Relaxed structures from a DFT study of an O vacancy holding one H in amorphous InGaZnO4 (cooled at 270 K/ps)

They can include metastable forms and reference structures, such as a clean host or a free molecule. Learned potentials proposed many of the starting structures, and made any amorphous part.

A periodic cell (24 Ga, 1 H, 24 In, 95 O and 24 Zn atoms, charge -1), relaxed in HSE06:
168
Lattice="12.9558 0 0 0 12.9558 0 0 0 12.9558" pbc="T T T"
O 10.71 7.05 0.048
O 4.366 4.268 0.126
O 5.71 6.931 0.08
Ga 10.428 5.25 0.212
Zn 4.648 11.979 0.321
O 10.507 1.553 0.563
Zn 4.444 2.185 0.658
Zn 7.707 3.492 0.687
Ga 1.91 10.691 0.783
O 6.008 10.574 0.895
O 11.888 4.55 1.147
Ga 4.622 5.809 1.129
O 7.939 12.855 1.102
In 7.499 6.602 1.158
Zn 12.422 0.068 1.283
O 2.537 1.465 1.278
O 9.378 4.148 1.312
O 9.789 9.689 1.353
O 1.801 4.151 1.503
In 0.599 5.829 1.539
O 3.217 6.92 1.513
O 4.964 0.385 1.655
Zn 9.774 7.731 1.672
O 12.814 7.9 1.69
O 0.517 11.397 1.651
O 6.283 2.663 1.816
Ga 10.943 2.977 1.769
O 12.586 1.866 2.012
In 11.819 10.188 1.973
O 3.229 10.274 1.985
Zn 9.079 11.442 1.971
Ga 6.678 0.82 2.154
Ga 1.303 2.529 2.191
O 10.878 12.14 2.327
O 5.968 5.475 2.413
Zn 3.674 8.41 2.641
O 5.645 8.535 2.847
Ga 6.081 10.309 2.76
Zn 3.395 0.683 2.953
Ga 5.741 3.756 3.264
O 7.777 10.805 3.273
O 10.378 7.226 3.389
O 10.399 2.491 3.474
Zn 10.788 0.607 3.593
O 0.962 6.135 3.586
O 4 4.01 3.705
In 12.414 7.551 3.785
Ga 3.176 10.86 3.782
O 7.212 0.7 3.898
Zn 6.101 6.962 3.885
O 12.374 9.621 3.871
O 4.988 11.357 3.865
O 1.681 2.194 3.973
Zn 2.757 5.579 4.059
O 2.273 12.383 4.082
O 4.489 1.533 4.372
O 2.986 9.148 4.389
O 7.123 3.546 4.458
O 4.392 6.659 4.77
O 7.648 6.639 4.887
Ga 8.378 11.266 4.921
Ga 7.985 1.951 5.023
Ga 3.17 2.793 4.986
O 9.499 12.777 5.017
Zn 11.215 3.071 5.101
In 9.418 7.723 5.158
In 5.514 12.92 5.278
In 1.139 0.596 5.406
O 12.009 0.945 5.356
O 9.364 9.816 5.492
O 2.498 4.496 5.734
In 8.183 4.792 5.731
Ga 3.93 8.271 5.673
Zn 12.275 9.668 5.747
O 11.587 7.704 5.799
O 9.353 2.884 5.951
O 12.197 4.305 6.195
O 7.098 11.695 6.176
Ga 10.818 12.838 6.316
O 2.551 1.696 6.434
O 9.779 5.924 6.421
O 5.31 9.258 6.41
O 6.861 1.51 6.508
Zn 4.136 5.664 6.563
Ga 1.019 4.565 6.838
Ga 11.59 6.114 6.831
O 3.011 7.243 6.842
O 11.409 11.194 6.776
O 0.871 9.534 6.936
O 4.38 12.328 6.939
O 8.364 8.217 7.372
O 0.358 6.206 7.481
Ga 6.537 8.371 7.513
O 0.938 12.642 7.492
O 7.436 4.648 7.641
In 9.671 9.913 7.579
O 4.847 4.321 7.711
In 7.792 12.93 7.686
O 9.871 0.619 7.761
Zn 10.422 2.505 7.829
O 5.5 6.909 7.927
In 1.499 7.922 7.981
In 3.036 0.557 8.131
In 6.275 2.787 8.111
In 4.76 10.649 8.063
Zn 8.829 6.371 8.204
O 1.745 3.756 8.293
In 12.945 10.754 8.318
O 11.405 9.238 8.452
O 12.191 2.141 8.683
O 8.71 11.33 8.739
O 10.714 6.436 8.836
Ga 0.062 0.554 8.9
O 3.297 9.371 8.859
O 4.407 2.013 9.002
O 9.753 3.771 9.041
Ga 6.346 5.528 8.964
O 6.188 9.361 9.065
O 7.085 1.099 9.297
In 3.564 4.029 9.291
In 4.273 7.661 9.629
O 3.989 12.046 9.597
O 11.876 12.206 9.625
O 7.628 6.679 9.705
O 2.229 6.979 9.667
O 1.624 1.037 9.807
Ga 11.096 8.031 9.768
In 0.679 3.112 9.948
In 9.86 12.567 9.918
Ga 10.812 4.953 9.968
O 6.668 3.838 10.073
O 0.993 10.677 10.114
O 4.827 5.67 10.198
Zn 7.728 8.568 10.246
O 12.578 4.861 10.305
In 5.249 0.68 10.456
In 8.575 3.06 10.623
O 12.649 7.608 10.598
O 9.662 8.797 10.561
Ga 0.975 6.09 10.668
In 2.918 10.433 10.714
O 2.234 4.438 10.822
O 10.044 1.386 10.942
Zn 12.673 11.271 11.417
O 9.894 4.606 11.515
O 4.106 8.748 11.532
Zn 5.744 4.745 11.671
O 3.939 1.584 11.836
O 5.919 12.248 11.782
O 9.001 11.992 11.87
Zn 11.807 1.651 12.027
O 0.602 2.539 11.963
O 7.484 9.505 11.978
In 1.955 0.843 12.072
O 12.934 -0.001 12.316
O 7.77 2.105 12.283
Zn 9.765 9.574 12.312
Ga 7.302 11.304 12.432
O 1.243 6.448 12.508
O 11.712 10.046 12.544
O 2.846 11.776 12.478
Zn 2.329 4.022 12.644
In 12.639 8.163 12.587
O 1.585 9.306 12.591
Ga 9.033 0.806 12.676
H 7.126 4.822 12.723
Zn 2.771 7.779 12.702
Zn 5.74 8.87 12.695

A periodic cell (24 Ga, 24 In, 96 O and 24 Zn atoms), relaxed in r2SCAN:
168
Lattice="12.9558 0 0 0 12.9558 0 0 0 12.9558" pbc="T T T"
Ga 9.937 5.213 0.206
Zn 4.838 11.712 0.37
O 10.443 1.76 0.473
O 9.264 6.888 0.498
O 6.408 7.077 0.584
Zn 4.456 1.774 0.731
Zn 7.418 3.269 0.74
Ga 2.012 10.839 0.934
O 11.52 4.641 1.056
O 5.799 10.264 1.107
O 8.115 0.226 1.212
Zn 12.426 0.161 1.234
In 0.445 5.7 1.247
Ga 4.999 6.039 1.172
O 9.69 9.837 1.234
O 1.846 4.136 1.295
O 12.286 7.699 1.334
O 2.586 1.344 1.393
O 8.675 4.454 1.371
O 3.48 6.997 1.554
Zn 10.301 8.016 1.576
O 0.506 11.51 1.632
Ga 11.144 2.928 1.72
O 4.987 0.131 1.757
O 6.019 2.52 1.822
Zn 8.907 11.524 1.813
O 12.715 1.947 1.892
In 11.731 10.403 1.898
In 7.865 6.318 2.025
Ga 6.67 0.705 2.226
Ga 1.451 2.565 2.188
O 3.088 10.196 2.236
O 10.816 12.284 2.232
O 5.971 5.339 2.615
Zn 3.685 8.373 2.894
Ga 5.981 10.255 2.934
Zn 3.461 0.532 3.052
O 7.694 10.909 3.219
O 0.874 6.12 3.266
O 10.268 7.217 3.309
O 10.465 2.616 3.381
Ga 5.61 3.578 3.357
O 5.592 8.537 3.407
Zn 10.66 0.695 3.53
O 3.873 4.008 3.68
In 12.338 7.484 3.662
O 12.422 9.555 3.67
Zn 2.634 5.559 3.869
O 7.126 0.612 3.972
O 1.58 2.307 4.008
Ga 3.08 10.828 4.006
O 4.881 11.368 4.011
O 7.835 6.493 4.221
O 2.209 12.403 4.167
Zn 5.934 6.823 4.263
O 4.478 1.591 4.39
O 7.103 3.369 4.43
O 4.069 6.729 4.739
O 2.833 9.145 4.653
Ga 8.368 11.352 4.851
Ga 3.107 2.832 4.996
O 9.438 12.952 4.983
Ga 8.026 1.784 5.114
Zn 11.271 3.078 5.069
In 9.381 7.822 5.12
O 9.553 9.972 5.231
O 11.971 1.042 5.298
In 1.087 0.671 5.42
In 5.504 12.908 5.369
In 8.235 4.733 5.495
Zn 12.36 9.716 5.58
O 2.415 4.594 5.678
O 11.584 7.758 5.695
Ga 3.967 8.348 5.833
O 9.403 2.866 5.875
O 12.157 4.369 6.186
O 7.168 11.626 6.208
O 9.736 5.949 6.293
Ga 10.809 12.906 6.271
Zn 4.039 5.646 6.429
O 6.845 1.366 6.546
O 2.509 1.79 6.467
O 5.303 9.423 6.493
O 11.506 11.261 6.643
Ga 0.969 4.604 6.812
Ga 11.572 6.2 6.79
O 6.053 6.66 6.784
O 0.878 9.577 6.874
O 8.425 8.399 7.043
O 4.389 12.376 7.049
O 0.407 6.315 7.335
O 3.384 7.338 7.294
Ga 6.609 8.337 7.3
O 7.524 4.433 7.432
In 9.762 10.002 7.382
O 4.88 4.312 7.549
O 0.944 12.697 7.477
O 9.924 0.693 7.713
Zn 10.412 2.599 7.739
In 1.523 7.979 7.948
In 7.655 12.786 7.887
In 3.007 0.581 8.135
In 6.337 2.746 8.062
Zn 8.96 5.811 8.166
O 1.738 3.881 8.289
In 0.01 10.797 8.295
In 4.915 10.755 8.26
Ga 6.29 5.591 8.391
O 11.41 9.293 8.448
O 12.197 2.29 8.623
O 10.82 6.442 8.717
O 8.951 11.308 8.741
Ga 0.061 0.697 8.816
O 9.809 3.966 8.927
O 4.485 2.036 9.017
O 6.078 8.895 9.019
O 3.294 9.603 8.971
In 3.597 4.09 9.167
O 7.556 1.464 9.275
O 7.617 6.615 9.255
O 6.372 11.903 9.391
In 4.208 7.845 9.641
O 11.964 12.31 9.567
O 4.852 5.878 9.724
Ga 11.057 8.051 9.708
O 1.599 1.153 9.794
O 2.104 7.24 9.79
O 3.659 12.21 9.771
In 9.963 12.824 9.757
O 6.654 4.012 9.946
In 0.748 3.172 9.981
Ga 10.906 5.02 9.989
Zn 7.738 8.348 10.116
O 0.819 10.438 10.207
In 8.522 3.068 10.418
O 12.642 4.888 10.4
In 5.083 0.665 10.513
O 9.608 8.572 10.647
Ga 1.021 6.137 10.738
O 2.368 4.528 10.822
O 12.426 7.467 10.757
In 2.801 10.509 10.826
O 10.109 1.584 10.897
Ga 7.204 11.456 11.052
Zn 5.655 4.876 11.262
Zn 12.557 11.406 11.346
O 9.804 4.689 11.432
O 4.282 8.684 11.639
O 7.426 9.708 11.606
O 8.891 12.209 11.562
Zn 11.778 1.786 11.946
O 3.81 1.902 11.899
O 0.568 2.598 11.978
O 5.979 12.503 11.972
In 1.899 0.901 12.093
O 7.69 2.24 12.171
Zn 9.563 9.689 12.209
O 12.873 0.074 12.279
In 12.927 8.499 12.423
O 1.335 6.629 12.531
O 11.648 10.149 12.516
Ga 8.945 0.917 12.59
Zn 2.85 3.982 12.593
O 2.922 11.881 12.591
O 1.806 9.433 12.685
Zn 2.979 7.832 12.818
Zn 6.033 8.846 12.779
O 4.714 4.713 12.861

A periodic cell (24 Ga, 1 H, 24 In, 95 O and 24 Zn atoms, charge +1), relaxed in r2SCAN:
168
Lattice="12.9558 0 0 0 12.9558 0 0 0 12.9558" pbc="T T T"
O 1.686 9.219 0.045
O 9.385 6.755 0.244
O 4.156 4.346 0.307
Zn 7.249 3.531 0.371
Ga 9.836 4.987 0.36
Zn 4.579 11.916 0.378
O 10.484 1.408 0.594
Zn 4.333 2.103 0.788
Ga 1.953 10.787 0.936
Ga 5.168 5.945 0.972
O 5.999 10.549 0.994
O 7.858 12.76 1.069
Zn 12.306 0.143 1.252
O 2.411 1.417 1.317
O 8.949 3.708 1.329
O 11.406 4.511 1.288
O 9.775 9.729 1.318
O 3.658 6.942 1.414
In 0.195 5.669 1.458
O 12.112 7.657 1.467
O 1.52 4.092 1.573
O 4.878 0.281 1.722
Zn 9.961 7.805 1.721
O 0.5 11.528 1.681
O 6.107 2.59 1.76
Ga 10.591 2.82 1.871
In 11.807 10.29 1.964
O 3.299 10.333 2.089
Zn 9.04 11.447 2.066
Ga 6.597 0.798 2.154
O 12.358 1.848 2.263
Ga 1.141 2.443 2.255
O 6.122 5.415 2.43
O 10.824 12.133 2.36
Zn 3.716 8.38 2.679
O 5.658 8.524 2.948
Ga 6.087 10.271 2.878
Zn 3.311 0.604 3.003
Ga 5.769 3.766 3.224
O 0.994 6.28 3.323
O 7.808 10.735 3.338
O 10.275 7.149 3.446
O 10.052 2.294 3.615
O 3.988 3.957 3.636
Zn 10.903 0.526 3.677
In 12.344 7.515 3.719
O 7.271 0.653 3.845
Zn 2.76 5.524 3.785
Zn 6.17 6.865 3.778
O 12.463 9.576 3.776
Ga 3.248 10.808 3.925
O 1.664 2.088 3.981
O 5.043 11.338 3.986
O 2.254 12.293 4.148
O 4.47 1.502 4.348
O 7.166 3.488 4.435
O 3.012 9.067 4.455
O 4.379 6.56 4.713
Ga 8.208 1.934 4.85
Ga 3.166 2.767 4.924
O 7.584 6.666 5.014
Ga 8.383 11.225 4.982
Zn 11.191 2.943 5.12
O 9.516 12.723 5.099
In 9.375 7.689 5.228
In 5.6 0.028 5.271
O 12.016 0.899 5.399
In 1.178 0.542 5.466
O 9.389 9.775 5.532
O 2.444 4.489 5.597
In 8.207 4.782 5.69
Ga 4.028 8.143 5.681
Zn 12.439 9.667 5.664
O 11.666 7.72 5.762
O 12.294 4.239 5.984
O 9.402 2.881 6.05
O 7.1 11.633 6.234
Zn 4.028 5.47 6.382
O 9.87 5.885 6.411
O 5.368 9.205 6.369
Ga 10.861 12.752 6.372
O 6.976 1.48 6.45
O 2.522 1.775 6.461
Ga 11.684 6.006 6.565
Ga 1.057 4.433 6.807
O 11.514 11.104 6.795
O 0.917 9.48 6.949
O 4.334 12.406 6.851
O 3.217 7.155 7.017
O 0.34 6.089 7.434
O 8.462 8.15 7.544
Ga 6.643 8.517 7.547
O 1.013 12.585 7.525
O 7.51 4.868 7.622
In 9.838 9.819 7.566
O 4.908 4.421 7.713
In 7.818 12.865 7.705
O 9.914 0.528 7.827
Zn 10.42 2.485 7.803
In 1.501 7.786 7.895
In 4.722 10.713 7.912
In 6.278 2.73 7.99
In 3.079 0.615 8.142
O 1.833 3.78 8.313
Zn 8.787 6.247 8.274
O 5.7 7.158 8.307
In 0.102 10.679 8.403
O 12.223 2.148 8.59
O 11.438 9.249 8.715
O 6.423 9.884 8.801
Ga 0.116 0.577 8.857
Ga 6.25 5.482 8.892
O 3.403 9.395 8.871
O 8.864 11.205 8.871
O 4.457 2.028 9.006
O 9.743 3.706 9.049
O 10.482 6.439 9.132
O 7.16 1.02 9.315
In 3.638 4.008 9.394
O 4.013 12.135 9.573
O 12.009 12.196 9.632
In 4.151 7.581 9.698
O 1.628 1.083 9.84
O 6.634 3.696 9.846
O 2.065 7.077 9.761
In 0.693 3.128 9.94
Ga 10.975 8 9.94
In 10.002 12.614 9.895
Ga 10.74 4.875 10.07
Zn 7.821 9.998 10.06
O 7.616 6.234 10.179
O 12.535 4.831 10.281
O 4.82 5.591 10.281
O 1.044 10.488 10.254
In 5.321 0.739 10.541
In 8.483 2.906 10.533
In 3.061 10.521 10.677
Ga 0.901 6.054 10.755
O 9.529 8.765 10.84
O 2.202 4.47 10.876
O 12.428 7.449 10.864
O 10.068 1.37 10.987
Zn 12.815 11.403 11.429
Zn 6.469 5.002 11.482
O 9.837 4.363 11.585
O 4.06 8.752 11.564
In 8.039 7.452 11.792
O 5.838 12.148 11.802
O 3.941 1.661 11.89
O 7.342 9.606 11.898
O 9.022 11.885 11.872
Zn 11.767 1.774 12.039
O 0.554 2.632 12.014
In 1.944 0.91 12.109
O 7.613 1.89 12.158
O 12.904 0.107 12.33
Zn 9.899 10.048 12.32
H 4.573 4.162 12.406
O 2.8 11.779 12.494
O 1.219 6.403 12.619
In 12.856 8.355 12.6
O 11.822 10.184 12.579
Ga 8.996 0.776 12.656
Zn 2.134 4.114 12.733
Ga 7.24 11.39 12.664
O 6.151 7.088 12.809
Zn 2.847 7.687 12.799
Zn 5.601 8.959 12.802

A periodic cell (24 Ga, 1 H, 24 In, 95 O and 24 Zn atoms, charge +1), relaxed in HSE06:
168
Lattice="12.9558 0 0 0 12.9558 0 0 0 12.9558" pbc="T T T"
O 1.685 9.222 0.021
O 9.379 6.757 0.244
O 4.182 4.357 0.305
Zn 7.265 3.535 0.386
Ga 9.853 4.999 0.352
Zn 4.578 11.927 0.39
O 10.492 1.408 0.578
Zn 4.346 2.073 0.793
Ga 1.955 10.778 0.929
Ga 5.188 5.959 0.966
O 6.001 10.551 1
O 7.857 12.77 1.08
Zn 12.332 0.148 1.265
O 2.434 1.412 1.311
O 8.986 3.714 1.311
O 11.432 4.529 1.255
O 9.799 9.739 1.333
In 0.214 5.66 1.44
O 3.683 6.958 1.402
O 12.147 7.641 1.445
O 1.545 4.1 1.547
O 4.896 0.278 1.746
Zn 9.994 7.809 1.698
O 0.507 11.514 1.677
O 6.115 2.591 1.782
Ga 10.642 2.832 1.842
In 11.808 10.316 1.972
O 3.283 10.324 2.095
Zn 9.047 11.456 2.068
Ga 6.609 0.807 2.178
O 12.408 1.876 2.18
Ga 1.176 2.454 2.232
O 6.115 5.422 2.433
O 10.832 12.148 2.358
Zn 3.734 8.382 2.683
Ga 6.088 10.279 2.877
Zn 3.304 0.598 3.02
O 5.665 8.539 2.976
Ga 5.761 3.784 3.226
O 1.003 6.27 3.302
O 7.804 10.753 3.338
O 10.33 7.149 3.415
O 10.139 2.341 3.577
Zn 10.824 0.534 3.69
O 3.988 3.936 3.653
In 12.385 7.529 3.681
Zn 2.764 5.505 3.796
Zn 6.188 6.872 3.777
O 12.473 9.579 3.762
O 7.26 0.688 3.881
Ga 3.234 10.793 3.925
O 1.673 2.07 3.963
O 5.028 11.326 3.99
O 2.248 12.277 4.17
O 4.458 1.473 4.384
O 7.116 3.538 4.489
O 3.014 9.058 4.463
O 4.397 6.556 4.72
Ga 3.157 2.744 4.93
Ga 8.073 1.979 4.952
O 7.643 6.68 4.963
Ga 8.392 11.194 4.986
Zn 11.182 2.967 5.091
O 9.54 12.661 5.089
In 9.425 7.684 5.17
In 5.575 12.946 5.281
O 12.01 0.876 5.409
In 1.155 0.534 5.454
O 9.377 9.737 5.549
O 2.448 4.469 5.603
In 8.216 4.823 5.712
O 11.71 7.712 5.713
Ga 4.032 8.134 5.682
Zn 12.45 9.657 5.661
O 9.371 2.892 6.028
O 12.297 4.242 5.976
O 7.107 11.638 6.216
Zn 4.037 5.453 6.378
O 9.896 5.926 6.386
O 5.34 9.207 6.405
Ga 10.857 12.732 6.372
O 6.937 1.473 6.492
O 2.491 1.75 6.456
Ga 11.707 6.013 6.52
Ga 1.053 4.433 6.8
O 11.501 11.084 6.802
O 4.346 12.408 6.891
O 3.217 7.138 7.003
O 0.905 9.465 6.975
O 0.349 6.093 7.408
O 0.994 12.57 7.522
O 7.532 5.009 7.612
O 8.428 8.211 7.617
Ga 6.614 8.549 7.594
In 9.832 9.812 7.577
O 4.929 4.396 7.711
In 7.782 12.821 7.722
O 9.876 0.514 7.81
Zn 10.399 2.466 7.808
In 1.515 7.772 7.883
In 4.672 10.703 7.936
In 6.205 2.653 8.05
In 3.043 0.604 8.136
O 1.823 3.776 8.303
Zn 8.785 6.334 8.286
O 5.689 7.182 8.357
In 0.083 10.668 8.405
O 12.215 2.132 8.589
O 11.422 9.25 8.727
O 6.4 9.947 8.807
Ga 0.108 0.566 8.852
Ga 6.257 5.482 8.883
O 3.388 9.377 8.891
O 8.871 11.208 8.877
O 4.391 2.025 9.031
O 9.753 3.694 9.056
O 10.473 6.457 9.151
O 7.028 0.929 9.291
In 3.619 4.021 9.373
O 3.952 12.113 9.581
O 11.992 12.193 9.626
O 2.059 7.066 9.746
In 4.137 7.566 9.717
O 1.615 1.076 9.824
O 6.69 3.688 9.793
In 0.688 3.121 9.925
In 9.999 12.622 9.88
Ga 10.752 4.882 10.044
Ga 10.975 8.007 9.96
Zn 7.805 10.017 10.065
O 12.545 4.833 10.241
O 7.594 6.249 10.211
O 1.026 10.489 10.245
O 4.814 5.566 10.258
In 5.249 0.675 10.529
In 8.514 2.964 10.578
Ga 0.899 6.049 10.746
In 3.026 10.497 10.688
O 2.196 4.466 10.854
O 12.429 7.447 10.877
O 9.536 8.763 10.867
O 10.062 1.362 10.969
Zn 12.802 11.399 11.427
Zn 6.478 5.008 11.467
O 9.862 4.393 11.572
O 4.055 8.746 11.558
In 8.043 7.46 11.802
O 5.831 12.145 11.815
O 3.934 1.619 11.901
O 7.349 9.62 11.902
O 9.014 11.89 11.882
Zn 11.777 1.749 12.037
O 0.556 2.615 11.975
In 1.939 0.914 12.104
O 7.648 1.905 12.154
O 12.927 0.095 12.334
Zn 9.901 10.06 12.329
H 4.65 4.147 12.442
O 2.803 11.765 12.495
Ga 9.005 0.778 12.65
O 1.233 6.391 12.605
In 12.861 8.36 12.597
O 11.826 10.176 12.585
Zn 2.189 4.151 12.716
Ga 7.235 11.403 12.673
O 6.171 7.11 12.825
Zn 2.842 7.684 12.801
Zn 5.606 8.97 12.783

A periodic cell (24 Ga, 1 H, 24 In, 95 O and 24 Zn atoms, charge +1), relaxed in r2SCAN:
168
Lattice="12.9558 0 0 0 12.9558 0 0 0 12.9558" pbc="T T T"
O 10.865 7.002 0.032
O 4.521 4.329 0.129
Ga 10.489 5.232 0.265
Zn 4.577 11.87 0.428
O 10.498 1.547 0.639
Zn 4.464 2.156 0.726
H 8.454 7.135 0.676
Ga 1.921 10.746 0.748
Ga 5.208 5.945 0.832
O 6.038 10.549 0.924
Zn 7.793 3.44 1.06
O 11.934 4.479 1.132
O 7.89 12.838 1.098
O 2.553 1.512 1.179
Zn 12.443 0.082 1.324
O 3.698 6.97 1.259
O 9.805 9.725 1.343
O 9.438 4.185 1.376
O 1.858 4.24 1.524
In 0.533 5.859 1.491
Zn 9.787 7.764 1.565
O 0.524 11.396 1.649
O 4.9 0.348 1.692
O 12.818 8.023 1.677
Ga 10.978 2.946 1.837
O 6.26 2.603 1.861
O 3.299 10.324 1.897
In 11.84 10.179 1.988
Zn 9.12 11.465 2.025
O 12.609 1.883 2.061
Ga 1.33 2.585 2.12
Ga 6.606 0.758 2.221
O 6.188 5.376 2.306
O 10.9 12.149 2.37
Zn 3.78 8.378 2.554
O 5.724 8.51 2.83
Ga 6.126 10.27 2.796
Zn 3.319 0.7 2.983
Ga 5.75 3.803 3.258
O 10.325 7.247 3.297
O 7.807 10.827 3.278
O 10.34 2.46 3.515
O 0.962 6.191 3.506
Zn 10.797 0.587 3.654
O 4.014 3.986 3.719
Zn 6.199 6.847 3.669
Ga 3.201 10.827 3.735
In 12.381 7.571 3.776
O 7.225 0.628 3.924
O 1.774 2.103 3.866
Zn 2.751 5.515 3.854
O 12.375 9.64 3.9
O 5.015 11.313 3.877
O 2.257 12.326 4.058
O 3.021 9.083 4.275
O 4.489 1.506 4.377
O 7.134 3.499 4.467
O 4.412 6.595 4.602
Ga 8.351 11.285 4.944
Ga 3.175 2.777 4.985
O 7.564 6.648 4.963
Ga 7.996 1.898 5.052
Zn 11.133 3.09 5.127
In 9.358 7.698 5.099
O 9.461 12.808 5.09
In 5.496 12.894 5.279
In 1.128 0.568 5.374
O 11.986 0.939 5.383
Ga 3.997 8.184 5.543
O 9.318 9.797 5.469
O 2.356 4.485 5.593
Zn 12.287 9.685 5.749
In 8.093 4.784 5.79
O 11.484 7.739 5.792
O 9.321 2.86 6.044
O 12.095 4.348 6.16
O 7.07 11.621 6.236
Zn 4.044 5.538 6.295
O 2.481 1.735 6.425
O 5.306 9.192 6.373
Ga 10.805 12.848 6.373
O 6.843 1.431 6.515
O 9.703 5.925 6.47
Ga 0.923 4.586 6.735
Ga 11.528 6.147 6.836
O 3.13 7.188 6.806
O 11.386 11.179 6.802
O 4.245 12.309 6.851
O 0.818 9.515 6.966
O 4.675 4.182 7.413
O 0.331 6.253 7.393
O 8.363 8.228 7.499
Ga 6.534 8.431 7.548
In 9.705 9.897 7.516
O 0.917 12.648 7.502
O 7.325 4.604 7.709
O 9.808 0.565 7.842
Zn 10.342 2.52 7.844
In 7.729 12.846 7.754
In 1.582 7.894 7.921
In 4.64 10.635 7.947
In 6.16 2.757 8.014
In 2.986 0.559 8.106
Zn 8.806 6.421 8.228
O 5.638 6.984 8.235
O 1.528 3.781 8.251
In 12.937 10.755 8.368
O 12.098 2.151 8.695
O 11.287 9.382 8.711
Ga 0.057 0.603 8.891
O 10.707 6.482 8.851
O 3.296 9.296 8.868
O 6.275 9.697 8.909
O 8.738 11.212 8.913
O 4.357 2.008 8.958
In 3.39 4.076 9.047
O 9.721 3.779 9.127
Ga 6.355 5.452 9.13
O 7.081 1.046 9.342
O 2.207 6.876 9.622
O 3.962 12.052 9.56
In 4.221 7.541 9.717
O 11.893 12.26 9.652
O 1.61 1.105 9.823
O 7.781 6.364 9.889
Ga 11.059 8.031 9.872
In 9.895 12.67 9.938
In 0.567 3.151 10.001
Ga 10.718 5.02 10.016
Zn 7.809 9.814 10.033
O 6.567 3.661 10.076
O 4.712 5.42 10.119
O 1.025 10.723 10.131
In 5.223 0.648 10.43
O 12.448 4.883 10.494
In 8.489 3.054 10.643
O 12.68 7.63 10.588
Ga 0.943 6.077 10.694
In 2.957 10.444 10.708
O 2.179 4.415 10.819
O 9.499 8.498 10.793
O 10.001 1.488 11.012
Zn 5.138 3.782 11.368
Zn 12.7 11.35 11.402
O 4.205 8.767 11.513
O 9.604 4.965 11.557
O 4.121 1.922 11.761
In 8.276 6.946 11.786
O 7.575 9.761 11.938
O 9.028 12.073 11.889
O 5.841 12.297 11.87
O 0.507 2.564 11.999
In 1.94 0.955 12.064
Zn 11.782 1.652 12.081
Zn 9.746 9.851 12.306
O 12.921 0.026 12.363
O 7.775 2.272 12.436
O 11.687 10.087 12.432
O 2.832 11.878 12.443
O 1.324 6.465 12.527
O 1.662 9.337 12.547
O 6.214 6.96 12.588
In 12.707 8.249 12.559
Ga 7.277 11.504 12.626
Ga 9.024 0.889 12.713
Zn 2.515 4.341 12.687
Zn 2.865 7.822 12.703
Zn 5.871 8.889 12.686
